Relaxed structures from a DFT study of these cases:
- the reaction N-H* + butanal → N-(butanal·H)* on β-Si3N4(0001) with 6.0 OH and 6.0 NH per nm²
- the reaction O-H* + butanal → O-(butanal·H)* on β-Si3N4(0001) with 6.0 OH and 6.0 NH per nm²
- butanal adsorbed on β-Si3N4(0001) with 6.0 OH and 6.0 NH per nm²

They can include metastable forms and reference structures, such as a clean host or a free molecule. Learned potentials proposed many of the starting structures, and made any amorphous part.

A slab (C4H44N60O10Si45), relaxed in r2SCAN+rVV10 with the first 60 atoms held:
163
Lattice="13.1581 0 0 -6.5791 11.3953 0 0 0 27.5" pbc="T T F"
H 10.907 0.976 6
H 6.859 1.361 6
H 1.971 1.461 6
H 4.328 4.775 6
H 0.28 5.159 6
H 8.55 5.26 6
H -2.251 8.573 6
H 6.859 8.958 6
H 1.971 9.058 6
H 4.546 1.866 6.36
H -0.657 2.727 6.36
H 9.268 3.005 6.359
H -2.033 5.664 6.36
H 5.922 6.525 6.36
H 2.69 6.803 6.359
H 4.546 9.463 6.36
H -0.657 10.323 6.36
H -3.89 10.602 6.359
N 8.772 0 7.197
Si 10.487 0.212 7.197
Si 7.731 1.378 7.197
Si 1.52 2.207 7.197
N -0.203 2.392 7.197
N 4.609 2.426 7.197
N 8.752 2.779 7.197
N 2.193 3.798 7.197
Si 3.908 4.011 7.197
Si 1.152 5.177 7.197
Si 8.099 6.006 7.197
N -1.97 6.225 7.197
N 6.376 6.19 7.197
N 2.173 6.577 7.197
N -4.386 7.597 7.197
Si -2.672 7.809 7.197
Si 7.731 8.975 7.197
Si 1.52 9.804 7.197
N -0.203 9.989 7.197
N 4.609 10.023 7.197
N -4.406 10.375 7.197
N 4.386 0 8.649
N 10.985 1.02 8.649
N 1.97 1.372 8.649
N 6.782 1.406 8.649
Si 5.059 1.591 8.649
Si -1.152 2.42 8.649
Si 9.251 3.586 8.649
N -2.193 3.798 8.649
N 4.406 4.818 8.649
N 0.203 5.205 8.649
N 8.549 5.171 8.649
Si -1.52 5.39 8.649
Si 5.427 6.218 8.649
Si 2.672 7.384 8.649
N 4.386 7.597 8.649
N -2.173 8.617 8.649
N 1.97 8.969 8.649
N 6.782 9.003 8.649
Si 5.059 9.188 8.649
Si -1.152 10.017 8.649
Si -3.908 11.183 8.649
Si 10.494 0.196 10.097
Si 7.739 1.386 10.101
Si 1.504 2.208 10.098
N -0.222 2.396 10.099
N 4.619 2.414 10.103
N 8.766 2.788 10.1
N 2.187 3.796 10.111
Si 3.907 3.999 10.098
Si 1.16 5.188 10.096
Si 8.085 6.01 10.095
N -1.967 6.209 10.098
N 6.359 6.191 10.098
N 2.183 6.59 10.098
N -4.386 7.599 10.124
Si -2.665 7.799 10.099
Si 7.74 8.991 10.101
Si 1.505 9.805 10.097
N -0.221 9.997 10.1
N 4.616 10.003 10.103
N -4.388 10.388 10.101
N 2.195 11.393 10.117
N 10.998 0.993 11.548
N 1.939 1.372 11.548
N 4.38 4.812 11.543
N 0.215 5.232 11.545
N 8.544 5.18 11.54
N 1.941 8.97 11.548
N 6.805 1.421 11.558
Si 5.084 1.606 11.578
Si -1.161 2.403 11.563
Si 9.248 3.605 11.557
Si -1.503 5.386 11.559
Si 5.413 6.194 11.561
Si 2.667 7.4 11.562
N -2.159 8.597 11.551
N 6.802 9.027 11.554
Si 5.082 9.177 11.566
Si -1.165 10.014 11.563
Si -3.91 11.204 11.566
N 4.39 0.012 11.67
N -2.191 3.796 11.664
N 4.386 7.594 11.662
N 6.436 6.193 12.926
Si 10.475 0.215 13.01
Si 7.733 1.361 13.025
Si 1.542 2.216 13.015
N -0.169 2.413 12.972
N 4.587 2.49 12.96
N 8.762 2.744 12.983
Si 3.879 4.038 13.016
Si 1.145 5.159 13.011
Si 8.121 6.021 13.002
N -2.011 6.243 12.967
N 2.173 6.536 12.972
Si -2.682 7.823 13.017
Si 7.728 8.95 13.024
Si 1.538 9.817 13.01
N -0.166 10.027 12.971
N 4.574 10.035 12.974
N -4.397 10.325 12.967
N 8.78 -0.001 13.124
N 2.176 3.801 13.118
N -4.377 7.598 13.162
H 9.563 2.605 13.602
H -0.466 3.139 13.623
H -2.489 5.622 13.619
H 2.94 6.449 13.638
H 4.103 9.414 13.631
H -3.631 10.244 13.635
H -0.477 10.733 13.637
H 4.331 1.881 13.731
H 5.993 6.621 13.731
H 8.516 4.202 14.089
H 1.865 0.44 14.244
H 11.843 1.416 14.216
H -0.57 5.762 14.221
H 1.871 8.036 14.228
H -1.297 9.001 14.231
H 6.027 9.564 14.244
O 10.93 1.093 14.313
O 2.046 1.39 14.328
O 4.266 4.945 14.315
O 0.16 5.127 14.315
O 8.652 5.153 14.291
O -2.21 8.68 14.326
O 6.765 8.941 14.343
O 2.056 8.986 14.318
O 6.8 1.284 14.358
H 6.453 2.12 14.718
H 5.045 4.668 14.831
O 6.292 3.694 15.659
H 6.422 6.538 15.758
C 7.187 3.954 16.445
H 7.959 3.187 16.646
C 6.326 6.315 16.823
H 8.36 5.567 17.012
H 5.31 5.941 16.977
C 7.328 5.233 17.181
H 5.829 8.358 17.336
H 7.548 7.998 17.425
C 6.552 7.593 17.617
H 7.294 4.98 18.252
H 6.457 7.415 18.691

A slab (C4H44N60O10Si45), relaxed in r2SCAN+rVV10 with the first 60 atoms held:
163
Lattice="13.1581 0 0 -6.5791 11.3953 0 0 0 27.5" pbc="T T F"
H 10.907 0.976 6
H 6.859 1.361 6
H 1.971 1.461 6
H 4.328 4.775 6
H 0.28 5.159 6
H 8.55 5.26 6
H -2.251 8.573 6
H 6.859 8.958 6
H 1.971 9.058 6
H 4.546 1.866 6.36
H -0.657 2.727 6.36
H 9.268 3.005 6.359
H -2.033 5.664 6.36
H 5.922 6.525 6.36
H 2.69 6.803 6.359
H 4.546 9.463 6.36
H -0.657 10.323 6.36
H -3.89 10.602 6.359
N 8.772 0 7.197
Si 10.487 0.212 7.197
Si 7.731 1.378 7.197
Si 1.52 2.207 7.197
N -0.203 2.392 7.197
N 4.609 2.426 7.197
N 8.752 2.779 7.197
N 2.193 3.798 7.197
Si 3.908 4.011 7.197
Si 1.152 5.177 7.197
Si 8.099 6.006 7.197
N -1.97 6.225 7.197
N 6.376 6.19 7.197
N 2.173 6.577 7.197
N -4.386 7.597 7.197
Si -2.672 7.809 7.197
Si 7.731 8.975 7.197
Si 1.52 9.804 7.197
N -0.203 9.989 7.197
N 4.609 10.023 7.197
N -4.406 10.375 7.197
N 4.386 0 8.649
N 10.985 1.02 8.649
N 1.97 1.372 8.649
N 6.782 1.406 8.649
Si 5.059 1.591 8.649
Si -1.152 2.42 8.649
Si 9.251 3.586 8.649
N -2.193 3.798 8.649
N 4.406 4.818 8.649
N 0.203 5.205 8.649
N 8.549 5.171 8.649
Si -1.52 5.39 8.649
Si 5.427 6.218 8.649
Si 2.672 7.384 8.649
N 4.386 7.597 8.649
N -2.173 8.617 8.649
N 1.97 8.969 8.649
N 6.782 9.003 8.649
Si 5.059 9.188 8.649
Si -1.152 10.017 8.649
Si -3.908 11.183 8.649
Si 10.485 0.202 10.098
Si 7.739 1.39 10.097
Si 1.505 2.212 10.095
N -0.22 2.392 10.1
N 4.611 2.41 10.098
N 8.762 2.792 10.099
N 2.193 3.801 10.123
Si 3.913 4 10.099
Si 1.161 5.193 10.101
Si 8.084 6.006 10.097
N -1.963 6.205 10.103
N 6.359 6.198 10.099
N 2.191 6.59 10.101
N -4.384 7.594 10.117
Si -2.664 7.792 10.097
Si 7.739 8.982 10.1
Si 1.504 9.804 10.099
N -0.222 9.994 10.099
N 4.618 10.011 10.102
N -4.394 10.385 10.1
N 2.187 11.393 10.112
N 10.957 1.014 11.544
N 1.965 1.383 11.54
N 6.794 1.435 11.546
N 4.422 4.797 11.55
N 8.519 5.171 11.549
N -2.161 8.59 11.548
N 1.936 8.968 11.549
Si 5.076 1.587 11.558
Si -1.166 2.395 11.565
Si 9.247 3.601 11.562
N 0.224 5.23 11.554
Si -1.496 5.378 11.566
Si 5.414 6.215 11.562
Si 2.669 7.405 11.566
N 6.804 9.015 11.555
Si 5.082 9.201 11.575
Si -1.161 10.001 11.562
Si -3.913 11.203 11.556
N -2.192 3.796 11.662
N 4.389 7.607 11.666
N -2.193 11.392 11.664
N -0.143 2.394 12.932
Si 10.458 0.235 13.016
Si 7.724 1.362 13.012
Si 1.542 2.226 13
N 4.567 2.443 12.967
N 8.757 2.735 12.974
Si 3.899 4.025 13.016
Si 1.15 5.153 13.025
Si 8.117 6.019 13.011
N -2.008 6.237 12.973
N 6.413 6.23 12.97
N 2.185 6.526 12.968
Si -2.684 7.812 13.009
Si 7.729 8.957 13.022
Si 1.541 9.812 13.017
N -0.171 10.013 12.973
N 4.583 10.083 12.952
N -4.4 10.34 12.981
N 8.754 0.002 13.12
N -4.379 7.597 13.125
N 2.204 3.801 13.158
H 4.085 1.822 13.617
H 9.524 2.65 13.64
H -2.474 5.615 13.633
H 2.951 6.446 13.635
H 6.098 6.933 13.638
H -3.594 10.201 13.593
H -0.465 10.744 13.62
H -0.584 2.807 13.745
H 4.363 9.479 13.738
H 1.931 0.411 14.11
H 6.002 1.964 14.206
H 8.452 4.236 14.224
H 5.286 5.203 14.225
H 1.863 8.034 14.243
H -1.316 9.021 14.206
O 10.869 1.117 14.324
O 6.735 1.334 14.313
O 2.075 1.364 14.294
O 4.373 4.881 14.324
O 0.189 5.142 14.343
O 8.632 5.187 14.319
H -0.547 5.767 14.253
O -2.227 8.692 14.312
O 6.78 8.874 14.344
O 2.039 8.985 14.331
H 11.64 0.779 14.823
H 6.538 9.702 14.789
O 6.343 11.354 15.691
H -4.278 10.085 15.772
C 0.454 0.659 16.414
H 0.173 1.718 16.566
C -4.455 10.183 16.846
H 2.439 0.943 16.952
H -5.252 9.472 17.078
C 1.656 0.2 17.151
H -2.854 8.817 17.339
H -2.371 10.51 17.345
C -3.182 9.823 17.598
H 1.425 0.329 18.22
H -3.333 9.867 18.679

A slab (C4H44N60O10Si45), relaxed in r2SCAN+rVV10 with the first 60 atoms held:
163
Lattice="13.1581 0 0 -6.5791 11.3953 0 0 0 27.5" pbc="T T F"
H 10.907 0.976 6
H 6.859 1.361 6
H 1.971 1.461 6
H 4.328 4.775 6
H 0.28 5.159 6
H 8.55 5.26 6
H -2.251 8.573 6
H 6.859 8.958 6
H 1.971 9.058 6
H 4.546 1.866 6.36
H -0.657 2.727 6.36
H 9.268 3.005 6.359
H -2.033 5.664 6.36
H 5.922 6.525 6.36
H 2.69 6.803 6.359
H 4.546 9.463 6.36
H -0.657 10.323 6.36
H -3.89 10.602 6.359
N 8.772 0 7.197
Si 10.487 0.212 7.197
Si 7.731 1.378 7.197
Si 1.52 2.207 7.197
N -0.203 2.392 7.197
N 4.609 2.426 7.197
N 8.752 2.779 7.197
N 2.193 3.798 7.197
Si 3.908 4.011 7.197
Si 1.152 5.177 7.197
Si 8.099 6.006 7.197
N -1.97 6.225 7.197
N 6.376 6.19 7.197
N 2.173 6.577 7.197
N -4.386 7.597 7.197
Si -2.672 7.809 7.197
Si 7.731 8.975 7.197
Si 1.52 9.804 7.197
N -0.203 9.989 7.197
N 4.609 10.023 7.197
N -4.406 10.375 7.197
N 4.386 0 8.649
N 10.985 1.02 8.649
N 1.97 1.372 8.649
N 6.782 1.406 8.649
Si 5.059 1.591 8.649
Si -1.152 2.42 8.649
Si 9.251 3.586 8.649
N -2.193 3.798 8.649
N 4.406 4.818 8.649
N 0.203 5.205 8.649
N 8.549 5.171 8.649
Si -1.52 5.39 8.649
Si 5.427 6.218 8.649
Si 2.672 7.384 8.649
N 4.386 7.597 8.649
N -2.173 8.617 8.649
N 1.97 8.969 8.649
N 6.782 9.003 8.649
Si 5.059 9.188 8.649
Si -1.152 10.017 8.649
Si -3.908 11.183 8.649
N 8.771 0 10.123
Si 10.492 0.197 10.098
Si 7.739 1.391 10.1
Si 1.506 2.208 10.1
N -0.219 2.394 10.097
N 4.615 2.409 10.1
N 8.766 2.789 10.095
N 2.194 3.798 10.121
Si 3.915 3.995 10.099
Si 1.163 5.19 10.098
Si 8.081 6.009 10.097
N -1.965 6.21 10.097
N 6.355 6.195 10.102
N 2.187 6.592 10.102
N 8.77 7.597 10.119
Si -2.667 7.797 10.1
Si 7.739 8.989 10.099
Si 1.502 9.806 10.1
N -0.222 9.99 10.101
N 4.614 10.004 10.101
N -4.395 10.39 10.101
N 0.223 5.232 11.549
N 8.515 5.171 11.547
N 10.997 0.99 11.55
N 1.939 1.377 11.557
N 6.803 1.436 11.556
Si 5.08 1.581 11.562
Si -1.168 2.404 11.555
Si 9.252 3.608 11.55
N -2.188 3.799 11.64
N 4.416 4.786 11.555
Si -1.498 5.384 11.554
Si 5.41 6.201 11.565
Si 2.663 7.409 11.565
N -2.165 8.586 11.558
N 1.939 8.978 11.556
N 6.803 9.028 11.554
Si 5.082 9.184 11.565
Si -1.168 9.999 11.566
Si -3.912 11.202 11.565
N -2.193 11.393 11.64
N 4.385 7.598 11.663
Si 10.47 0.221 13.019
Si 7.745 1.377 13.019
Si 1.522 2.22 13.021
N -0.179 2.432 12.963
N 4.559 2.426 12.973
N 8.795 2.73 12.952
Si 3.888 4.006 13.02
Si 1.153 5.162 13.017
Si 8.108 6.01 13.015
N -2.023 6.222 12.959
N 6.404 6.219 12.973
N 2.184 6.534 12.972
Si -2.69 7.802 13.021
Si 7.742 8.96 13.02
Si 1.521 9.822 13.022
N -0.177 10.024 12.97
N 4.565 10.038 12.971
N -4.389 10.332 12.973
N 2.188 3.8 13.149
N 8.767 7.588 13.14
N 8.77 0.004 13.162
H 4.115 1.781 13.63
H 9.566 2.642 13.613
H -0.486 3.148 13.621
H -2.487 5.599 13.619
H 2.959 6.437 13.629
H 6.106 6.942 13.628
H 4.095 9.416 13.628
H -3.628 10.289 13.654
H -0.549 10.663 13.677
H 11.854 1.402 14.232
H 6.015 2.005 14.174
H 8.452 4.216 14.217
H 5.269 5.196 14.226
H -0.566 5.765 14.228
H 1.865 8.032 14.229
H 6.026 9.561 14.236
H 1.902 0.447 14.253
O 10.94 1.085 14.322
O 2 1.408 14.348
O 6.794 1.443 14.338
O 4.359 4.869 14.324
O 0.167 5.133 14.318
O 8.625 5.168 14.314
O 6.755 8.925 14.322
H -1.375 9.02 14.318
O 2.049 8.982 14.322
O -2.246 8.603 14.361
O -2.116 11.324 14.983
H 0.446 10.726 15.804
C 4.478 0.376 16.112
H 3.683 1.084 16.423
H -0.585 9.47 16.474
C -0.053 10.396 16.716
C 5.517 0.057 17.128
H 6.013 1.012 17.359
H 1.701 9.376 17.462
C 0.988 10.132 17.793
H 1.549 11.04 18.025
H -1.586 11.189 18.058
H 0.525 9.779 18.718

A slab (C4H44N60O10Si45), relaxed in r2SCAN+rVV10 with the first 60 atoms held:
163
Lattice="13.1581 0 0 -6.5791 11.3953 0 0 0 27.5" pbc="T T F"
H 10.907 0.976 6
H 6.859 1.361 6
H 1.971 1.461 6
H 4.328 4.775 6
H 0.28 5.159 6
H 8.55 5.26 6
H -2.251 8.573 6
H 6.859 8.958 6
H 1.971 9.058 6
H 4.546 1.866 6.36
H -0.657 2.727 6.36
H 9.268 3.005 6.359
H -2.033 5.664 6.36
H 5.922 6.525 6.36
H 2.69 6.803 6.359
H 4.546 9.463 6.36
H -0.657 10.323 6.36
H -3.89 10.602 6.359
N 8.772 0 7.197
Si 10.487 0.212 7.197
Si 7.731 1.378 7.197
Si 1.52 2.207 7.197
N -0.203 2.392 7.197
N 4.609 2.426 7.197
N 8.752 2.779 7.197
N 2.193 3.798 7.197
Si 3.908 4.011 7.197
Si 1.152 5.177 7.197
Si 8.099 6.006 7.197
N -1.97 6.225 7.197
N 6.376 6.19 7.197
N 2.173 6.577 7.197
N -4.386 7.597 7.197
Si -2.672 7.809 7.197
Si 7.731 8.975 7.197
Si 1.52 9.804 7.197
N -0.203 9.989 7.197
N 4.609 10.023 7.197
N -4.406 10.375 7.197
N 4.386 0 8.649
N 10.985 1.02 8.649
N 1.97 1.372 8.649
N 6.782 1.406 8.649
Si 5.059 1.591 8.649
Si -1.152 2.42 8.649
Si 9.251 3.586 8.649
N -2.193 3.798 8.649
N 4.406 4.818 8.649
N 0.203 5.205 8.649
N 8.549 5.171 8.649
Si -1.52 5.39 8.649
Si 5.427 6.218 8.649
Si 2.672 7.384 8.649
N 4.386 7.597 8.649
N -2.173 8.617 8.649
N 1.97 8.969 8.649
N 6.782 9.003 8.649
Si 5.059 9.188 8.649
Si -1.152 10.017 8.649
Si -3.908 11.183 8.649
Si 10.492 0.196 10.097
Si 7.739 1.389 10.1
Si 1.505 2.208 10.1
N -0.22 2.398 10.095
N 4.617 2.409 10.101
N 8.763 2.791 10.097
N 2.194 3.798 10.123
Si 3.915 3.995 10.1
Si 1.162 5.19 10.098
Si 8.081 6.009 10.098
N -1.964 6.21 10.097
N 6.355 6.195 10.102
N 2.188 6.59 10.101
N -4.387 7.598 10.121
Si -2.666 7.797 10.1
Si 7.741 8.99 10.099
Si 1.503 9.805 10.099
N -0.221 9.991 10.101
N 4.615 10.004 10.101
N -4.394 10.389 10.1
N 2.193 11.394 10.119
N 10.999 0.992 11.546
N 8.514 5.174 11.549
N 4.388 0 11.639
N 1.935 1.375 11.556
N 6.804 1.43 11.557
Si 5.081 1.585 11.566
Si -1.172 2.409 11.55
Si 9.245 3.609 11.554
N -2.196 3.802 11.64
N 4.413 4.787 11.556
N 0.223 5.23 11.55
Si -1.499 5.384 11.555
Si 5.409 6.2 11.565
Si 2.664 7.406 11.565
N -2.161 8.587 11.557
N 1.939 8.974 11.554
N 6.806 9.029 11.555
Si 5.084 9.183 11.565
Si -1.166 10.003 11.565
Si -3.909 11.205 11.562
N 4.386 7.598 11.664
Si 10.477 0.221 13.014
Si 7.747 1.367 13.019
Si 1.513 2.218 13.019
N -0.185 2.445 12.953
N 4.565 2.431 12.971
N 8.78 2.735 12.959
Si 3.89 4.002 13.022
Si 1.153 5.158 13.018
Si 8.11 6.014 13.017
N -2.022 6.225 12.961
N 6.407 6.222 12.973
N 2.184 6.53 12.971
Si -2.685 7.805 13.021
Si 7.745 8.962 13.02
Si 1.528 9.822 13.02
N -0.174 10.025 12.973
N 4.576 10.04 12.973
N -4.38 10.332 12.973
N 8.781 0.001 13.141
N 8.773 7.593 13.15
N 2.189 3.793 13.16
H 9.552 2.646 13.619
H -0.493 3.157 13.614
H -2.485 5.601 13.621
H 2.957 6.436 13.63
H 6.104 6.941 13.63
H 4.1 9.42 13.629
H -3.603 10.276 13.635
H 4.195 1.79 13.678
H -0.517 10.709 13.651
H 1.839 0.413 14.193
H 11.855 1.407 14.231
H 8.448 4.224 14.226
H 5.268 5.196 14.23
H -0.56 5.768 14.237
H 1.863 8.037 14.241
H -1.333 9.02 14.242
H 6.029 9.565 14.233
O 10.942 1.088 14.317
O 1.934 1.37 14.342
H 6.029 1.902 14.296
O 4.354 4.878 14.324
O 0.17 5.132 14.322
O 8.626 5.174 14.319
O -2.213 8.624 14.346
O 6.763 8.936 14.326
O 2.052 8.986 14.322
O 6.824 1.353 14.356
O 4.4 0.11 14.969
H 3.547 2.587 15.86
C -2.438 11.29 16.136
H 5.237 2.452 16.325
H -2.569 10.243 16.476
C 4.212 2.374 16.699
C 3.963 0.952 17.169
H 4.158 4.409 17.427
H 2.939 0.831 17.554
C 3.987 3.399 17.801
H 4.602 0.679 18.02
H 2.963 3.351 18.177
H 4.661 3.231 18.645

A slab (C4H44N60O10Si45), relaxed in r2SCAN+rVV10 with the first 60 atoms held:
163
Lattice="13.1581 0 0 -6.5791 11.3953 0 0 0 27.5" pbc="T T F"
H 10.907 0.976 6
H 6.859 1.361 6
H 1.971 1.461 6
H 4.328 4.775 6
H 0.28 5.159 6
H 8.55 5.26 6
H -2.251 8.573 6
H 6.859 8.958 6
H 1.971 9.058 6
H 4.546 1.866 6.36
H -0.657 2.727 6.36
H 9.268 3.005 6.359
H -2.033 5.664 6.36
H 5.922 6.525 6.36
H 2.69 6.803 6.359
H 4.546 9.463 6.36
H -0.657 10.323 6.36
H -3.89 10.602 6.359
N 8.772 0 7.197
Si 10.487 0.212 7.197
Si 7.731 1.378 7.197
Si 1.52 2.207 7.197
N -0.203 2.392 7.197
N 4.609 2.426 7.197
N 8.752 2.779 7.197
N 2.193 3.798 7.197
Si 3.908 4.011 7.197
Si 1.152 5.177 7.197
Si 8.099 6.006 7.197
N -1.97 6.225 7.197
N 6.376 6.19 7.197
N 2.173 6.577 7.197
N -4.386 7.597 7.197
Si -2.672 7.809 7.197
Si 7.731 8.975 7.197
Si 1.52 9.804 7.197
N -0.203 9.989 7.197
N 4.609 10.023 7.197
N -4.406 10.375 7.197
N 4.386 0 8.649
N 10.985 1.02 8.649
N 1.97 1.372 8.649
N 6.782 1.406 8.649
Si 5.059 1.591 8.649
Si -1.152 2.42 8.649
Si 9.251 3.586 8.649
N -2.193 3.798 8.649
N 4.406 4.818 8.649
N 0.203 5.205 8.649
N 8.549 5.171 8.649
Si -1.52 5.39 8.649
Si 5.427 6.218 8.649
Si 2.672 7.384 8.649
N 4.386 7.597 8.649
N -2.173 8.617 8.649
N 1.97 8.969 8.649
N 6.782 9.003 8.649
Si 5.059 9.188 8.649
Si -1.152 10.017 8.649
Si -3.908 11.183 8.649
N 8.773 -0.001 10.112
Si 10.492 0.199 10.096
Si 7.738 1.387 10.102
Si 1.504 2.208 10.101
N -0.221 2.401 10.099
N 4.617 2.41 10.1
N 8.762 2.791 10.102
N 2.192 3.798 10.121
Si 3.913 3.996 10.095
Si 1.16 5.188 10.098
Si 8.084 6.008 10.098
N -1.969 6.207 10.1
N 6.358 6.198 10.099
N 2.185 6.588 10.098
N -4.386 7.598 10.122
Si -2.666 7.797 10.099
Si 7.741 8.99 10.099
Si 1.505 9.807 10.096
N -0.221 9.993 10.099
N 4.616 10.006 10.1
N -4.392 10.39 10.103
N 10.999 0.997 11.544
N 4.402 4.807 11.539
N 0.215 5.227 11.549
N 1.944 8.971 11.544
N 1.939 1.376 11.554
N 6.802 1.417 11.557
Si 5.082 1.593 11.57
Si -1.165 2.409 11.561
Si 9.235 3.601 11.568
N 8.516 5.174 11.551
Si -1.506 5.385 11.562
Si 5.411 6.207 11.559
Si 2.664 7.403 11.56
N -2.163 8.592 11.55
N 6.802 9.026 11.551
Si 5.081 9.187 11.563
Si -1.163 10.005 11.565
Si -3.909 11.206 11.567
N 4.39 0.002 11.663
N 10.957 3.798 11.666
N 4.386 7.601 11.663
N 4.575 2.472 12.941
Si 10.472 0.222 13.007
Si 7.721 1.354 13.033
Si 1.539 2.218 13.024
N -0.168 2.429 12.964
N 8.742 2.74 12.987
Si 3.885 4.022 13.001
Si 1.147 5.162 13.016
Si 8.113 6.019 13.015
N -2.016 6.242 12.969
N 6.406 6.221 12.973
N 2.174 6.537 12.967
Si -2.689 7.821 13.016
Si 7.734 8.962 13.018
Si 1.541 9.817 13.008
N -0.165 10.008 12.971
N 4.578 10.043 12.973
N -4.397 10.335 12.974
N -4.388 7.599 13.149
N 2.202 11.393 13.11
N 2.188 3.805 13.154
H 9.525 2.627 13.632
H -0.475 3.141 13.626
H -2.486 5.622 13.628
H 2.951 6.433 13.62
H 6.114 6.959 13.615
H 4.096 9.424 13.626
H -3.631 10.253 13.642
H -0.461 10.725 13.634
H 4.339 1.89 13.741
H 11.842 1.412 14.228
H 8.475 4.224 14.196
H 5.251 5.25 14.171
H -0.563 5.769 14.238
H 1.881 8.037 14.228
H -1.315 9.007 14.237
H 6.014 9.553 14.228
H 1.85 0.445 14.269
O 10.926 1.097 14.311
O 2.012 1.398 14.348
O 4.339 4.925 14.293
O 0.167 5.134 14.324
O 8.64 5.177 14.312
O -2.227 8.684 14.322
O 6.747 8.921 14.32
O 2.073 8.986 14.311
O 6.817 1.186 14.362
H 6.205 1.81 14.785
H 6.523 4.179 15.744
O 4.788 2.142 15.832
C 4.261 2.955 16.561
H 3.177 2.864 16.773
C 6.431 4.241 16.832
H 4.392 4.992 16.941
H 6.499 6.407 16.888
H 8.075 5.638 17.034
H 6.995 3.391 17.227
C 4.967 4.096 17.206
C 7.027 5.553 17.321
H 4.828 3.991 18.291
H 6.959 5.639 18.408

A slab (C4H44N60O10Si45), relaxed in r2SCAN+rVV10 with the first 60 atoms held:
163
Lattice="13.1581 0 0 -6.5791 11.3953 0 0 0 27.5" pbc="T T F"
H 10.907 0.976 6
H 6.859 1.361 6
H 1.971 1.461 6
H 4.328 4.775 6
H 0.28 5.159 6
H 8.55 5.26 6
H -2.251 8.573 6
H 6.859 8.958 6
H 1.971 9.058 6
H 4.546 1.866 6.36
H -0.657 2.727 6.36
H 9.268 3.005 6.359
H -2.033 5.664 6.36
H 5.922 6.525 6.36
H 2.69 6.803 6.359
H 4.546 9.463 6.36
H -0.657 10.323 6.36
H -3.89 10.602 6.359
N 8.772 0 7.197
Si 10.487 0.212 7.197
Si 7.731 1.378 7.197
Si 1.52 2.207 7.197
N -0.203 2.392 7.197
N 4.609 2.426 7.197
N 8.752 2.779 7.197
N 2.193 3.798 7.197
Si 3.908 4.011 7.197
Si 1.152 5.177 7.197
Si 8.099 6.006 7.197
N -1.97 6.225 7.197
N 6.376 6.19 7.197
N 2.173 6.577 7.197
N -4.386 7.597 7.197
Si -2.672 7.809 7.197
Si 7.731 8.975 7.197
Si 1.52 9.804 7.197
N -0.203 9.989 7.197
N 4.609 10.023 7.197
N -4.406 10.375 7.197
N 4.386 0 8.649
N 10.985 1.02 8.649
N 1.97 1.372 8.649
N 6.782 1.406 8.649
Si 5.059 1.591 8.649
Si -1.152 2.42 8.649
Si 9.251 3.586 8.649
N -2.193 3.798 8.649
N 4.406 4.818 8.649
N 0.203 5.205 8.649
N 8.549 5.171 8.649
Si -1.52 5.39 8.649
Si 5.427 6.218 8.649
Si 2.672 7.384 8.649
N 4.386 7.597 8.649
N -2.173 8.617 8.649
N 1.97 8.969 8.649
N 6.782 9.003 8.649
Si 5.059 9.188 8.649
Si -1.152 10.017 8.649
Si -3.908 11.183 8.649
Si 10.492 0.199 10.096
Si 7.738 1.387 10.103
Si 1.504 2.208 10.101
N -0.221 2.401 10.098
N 4.617 2.411 10.1
N 8.762 2.791 10.102
N 2.192 3.798 10.121
Si 3.913 3.996 10.096
Si 1.16 5.188 10.098
Si 8.084 6.008 10.097
N -1.969 6.206 10.1
N 6.359 6.198 10.099
N 2.185 6.589 10.098
N -4.386 7.598 10.121
Si -2.665 7.797 10.098
Si 7.741 8.99 10.098
Si 1.505 9.806 10.096
N -0.221 9.993 10.099
N 4.615 10.006 10.1
N -4.392 10.39 10.102
N 2.194 11.394 10.112
N 10.999 0.997 11.544
N 4.403 4.807 11.54
N 0.215 5.228 11.549
N -2.163 8.592 11.55
N 1.944 8.971 11.543
N 1.939 1.376 11.555
N 6.802 1.417 11.557
Si 5.082 1.593 11.57
Si -1.165 2.409 11.561
Si 9.235 3.601 11.568
N 8.516 5.173 11.551
Si -1.506 5.385 11.562
Si 5.411 6.207 11.559
Si 2.665 7.403 11.559
N 6.801 9.026 11.551
Si 5.081 9.187 11.563
Si -1.163 10.005 11.564
Si -3.91 11.206 11.567
N 4.389 0.002 11.662
N 10.957 3.798 11.666
N 4.386 7.601 11.663
N 4.573 2.471 12.94
Si 10.473 0.222 13.007
Si 7.721 1.354 13.034
Si 1.539 2.218 13.024
N -0.168 2.429 12.964
N 8.742 2.74 12.988
Si 3.885 4.022 13.002
Si 1.147 5.162 13.016
Si 8.113 6.019 13.014
N -2.016 6.242 12.969
N 6.406 6.221 12.973
N 2.174 6.537 12.968
Si -2.689 7.821 13.016
Si 7.734 8.962 13.017
Si 1.541 9.817 13.008
N -0.165 10.008 12.97
N 4.578 10.043 12.973
N -4.398 10.335 12.973
N -4.388 7.599 13.149
N 2.203 11.393 13.11
N 2.187 3.805 13.156
H 9.527 2.624 13.631
H -0.475 3.143 13.625
H -2.489 5.622 13.627
H 2.952 6.432 13.62
H 6.114 6.959 13.615
H 4.094 9.424 13.625
H -3.632 10.252 13.641
H -0.461 10.725 13.634
H 4.338 1.889 13.74
H 11.842 1.415 14.224
H 8.479 4.224 14.194
H 5.252 5.248 14.171
H -0.569 5.767 14.229
H 1.883 8.035 14.222
H -1.315 9.007 14.236
H 6.014 9.553 14.227
H 1.849 0.445 14.27
O 10.927 1.098 14.31
O 2.011 1.397 14.348
O 4.341 4.922 14.295
O 0.165 5.136 14.322
O 8.642 5.177 14.311
O -2.227 8.684 14.322
O 6.747 8.921 14.319
O 2.072 8.984 14.31
O 6.818 1.185 14.363
H 6.203 1.807 14.787
H 6.57 4.19 15.738
O 4.784 2.148 15.818
C 4.282 2.974 16.55
H 3.194 2.924 16.752
C 6.496 4.172 16.83
H 4.488 5.001 16.982
H 8.214 5.463 17.103
H 6.679 6.32 17.059
H 7.017 3.265 17.15
C 5.031 4.075 17.215
C 7.17 5.408 17.408
H 4.9 3.943 18.299
H 7.129 5.406 18.499
